Relaxed structures: Ni2SnAs

Films of Ni2SnAs with (001) faces were cut to different thicknesses. Each has the bulk's composition, and bare surfaces. Indices refer to the conventional cell of the ordered crystal (Pmmn). The in-plane lattice was held at the bulk's, and all atoms relaxed.

Ni2SnAs (Pmmn), relaxed in PBEsol:
{"group": "Pmmn", "origin": 2, "cell": {"a": 3.732, "b": 5.01, "c": 6.491}, "sites": [["As", "2b", 0.25, 0.75, 0.0887], ["Ni", "4e", 0.25, 0.003, 0.7802], ["Sn", "2a", 0.25, 0.25, 0.421]]}

Ni2SnAs (Pmmn), relaxed in r2SCAN+rVV10:
{"group": "Pmmn", "origin": 2, "cell": {"a": 3.725, "b": 5.043, "c": 6.487}, "sites": [["As", "2b", 0.25, 0.75, 0.0883], ["Ni", "4e", 0.25, 0.0031, 0.7801], ["Sn", "2a", 0.25, 0.25, 0.4213]]}

The (001) surface of Ni2SnAs (Pmmn), 6.5 Å film, relaxed in r2SCAN:
8
Lattice="3.7369 0 0 0 5.0663 0 0 0 18.4658" pbc="T T F"
Sn 0 0 6.762
Ni 1.868 1.236 8.171
Ni 1.868 3.831 8.171
As 0 2.533 8.299
As 1.868 0 10.166
Ni 0 1.298 10.295
Ni 0 3.769 10.295
Sn 1.868 2.533 11.704

The (001) surface of Ni2SnAs (Pmmn), 6.5 Å film, relaxed in PBEsol:
8
Lattice="3.7316 0 0 0 5.0103 0 0 0 18.4658" pbc="T T F"
Sn 0 0 6.777
As 0 2.505 8.198
Ni 1.866 1.223 8.267
Ni 1.866 3.787 8.267
Ni 0 1.282 10.198
Ni 0 3.728 10.198
As 1.866 0 10.267
Sn 1.866 2.505 11.689

The (001) surface of Ni2SnAs (Pmmn), 6.5 Å film, relaxed in r2SCAN+rVV10:
8
Lattice="3.7252 0 0 0 5.0434 0 0 0 18.4658" pbc="T T F"
Sn 0 0 6.758
Ni 1.863 1.229 8.17
Ni 1.863 3.814 8.17
As 0 2.522 8.301
As 1.863 0 10.165
Ni 0 1.292 10.295
Ni 0 3.751 10.295
Sn 1.863 2.522 11.708

The (001) surface of Ni2SnAs (Pmmn), 13.0 Å film, relaxed in r2SCAN:
16
Lattice="3.7369 0 0 0 5.0663 0 0 0 24.9567" pbc="T T F"
Sn 0 0 6.564
Ni 1.868 1.255 7.941
Ni 1.868 3.811 7.941
As 0 2.533 8.532
As 1.868 0 9.878
Ni 0 1.271 10.646
Ni 0 3.796 10.646
Sn 1.868 2.533 11.986
Sn 0 0 12.971
Ni 1.868 1.263 14.311
Ni 1.868 3.804 14.311
As 0 2.533 15.079
As 1.868 0 16.425
Ni 0 1.278 17.016
Ni 0 3.789 17.016
Sn 1.868 2.533 18.393

The (001) surface of Ni2SnAs (Pmmn), 13.0 Å film, relaxed in PBEsol:
16
Lattice="3.7316 0 0 0 5.0103 0 0 0 24.9567" pbc="T T F"
Sn 0 0 6.577
Ni 1.866 1.246 7.941
Ni 1.866 3.764 7.941
As 0 2.505 8.557
As 1.866 0 9.884
Ni 0 1.256 10.651
Ni 0 3.754 10.651
Sn 1.866 2.505 11.985
Sn 0 0 12.972
Ni 1.866 1.249 14.306
Ni 1.866 3.762 14.306
As 0 2.505 15.073
As 1.866 0 16.399
Ni 0 1.259 17.015
Ni 0 3.752 17.015
Sn 1.866 2.505 18.38

The (001) surface of Ni2SnAs (Pmmn), 13.0 Å film, relaxed in r2SCAN+rVV10:
16
Lattice="3.7252 0 0 0 5.0434 0 0 0 24.9567" pbc="T T F"
Sn 0 0 6.571
Ni 1.863 1.25 7.948
Ni 1.863 3.793 7.948
As 0 2.522 8.549
As 1.863 0 9.884
Ni 0 1.265 10.653
Ni 0 3.778 10.653
Sn 1.863 2.522 11.988
Sn 0 0 12.969
Ni 1.863 1.257 14.303
Ni 1.863 3.787 14.303
As 0 2.522 15.072
As 1.863 0 16.408
Ni 0 1.271 17.009
Ni 0 3.772 17.009
Sn 1.863 2.522 18.386

The (001) surface of Ni2SnAs (Pmmn), 19.5 Å film, relaxed in r2SCAN:
24
Lattice="3.7369 0 0 0 5.0663 0 0 0 31.4475" pbc="T T F"
Sn 0 0 6.56
Ni 1.868 1.258 7.928
Ni 1.868 3.808 7.928
As 0 2.533 8.536
As 1.868 0 9.867
Ni 0 1.268 10.645
Ni 0 3.798 10.645
Sn 1.868 2.533 11.975
Sn 0 0 12.987
Ni 1.868 1.281 14.303
Ni 1.868 3.785 14.303
As 0 2.533 15.137
As 1.868 0 16.31
Ni 0 1.252 17.144
Ni 0 3.814 17.144
Sn 1.868 2.533 18.461
Sn 0 0 19.473
Ni 1.868 1.265 20.802
Ni 1.868 3.801 20.802
As 0 2.533 21.58
As 1.868 0 22.912
Ni 0 1.275 23.519
Ni 0 3.791 23.519
Sn 1.868 2.533 24.887

The (001) surface of Ni2SnAs (Pmmn), 19.5 Å film, relaxed in PBEsol:
24
Lattice="3.7316 0 0 0 5.0103 0 0 0 31.4475" pbc="T T F"
Sn 0 0 6.584
Ni 1.866 1.248 7.94
Ni 1.866 3.762 7.94
As 0 2.505 8.569
As 1.866 0 9.884
Ni 0 1.254 10.66
Ni 0 3.756 10.66
Sn 1.866 2.505 11.984
Sn 0 0 12.996
Ni 1.866 1.266 14.307
Ni 1.866 3.744 14.307
As 0 2.505 15.136
As 1.866 0 16.312
Ni 0 1.239 17.14
Ni 0 3.771 17.14
Sn 1.866 2.505 18.452
Sn 0 0 19.464
Ni 1.866 1.251 20.787
Ni 1.866 3.759 20.787
As 0 2.505 21.564
As 1.866 0 22.878
Ni 0 1.257 23.508
Ni 0 3.754 23.508
Sn 1.866 2.505 24.863

The (001) surface of Ni2SnAs (Pmmn), 19.5 Å film, relaxed in r2SCAN+rVV10:
24
Lattice="3.7252 0 0 0 5.0434 0 0 0 31.4475" pbc="T T F"
Sn 0 0 6.579
Ni 1.863 1.253 7.946
Ni 1.863 3.791 7.946
As 0 2.522 8.563
As 1.863 0 9.885
Ni 0 1.263 10.664
Ni 0 3.781 10.664
Sn 1.863 2.522 11.988
Sn 0 0 12.995
Ni 1.863 1.274 14.307
Ni 1.863 3.769 14.307
As 0 2.522 15.138
As 1.863 0 16.31
Ni 0 1.247 17.141
Ni 0 3.796 17.141
Sn 1.863 2.522 18.453
Sn 0 0 19.459
Ni 1.863 1.259 20.783
Ni 1.863 3.784 20.783
As 0 2.522 21.563
As 1.863 0 22.884
Ni 0 1.269 23.501
Ni 0 3.774 23.501
Sn 1.863 2.522 24.869
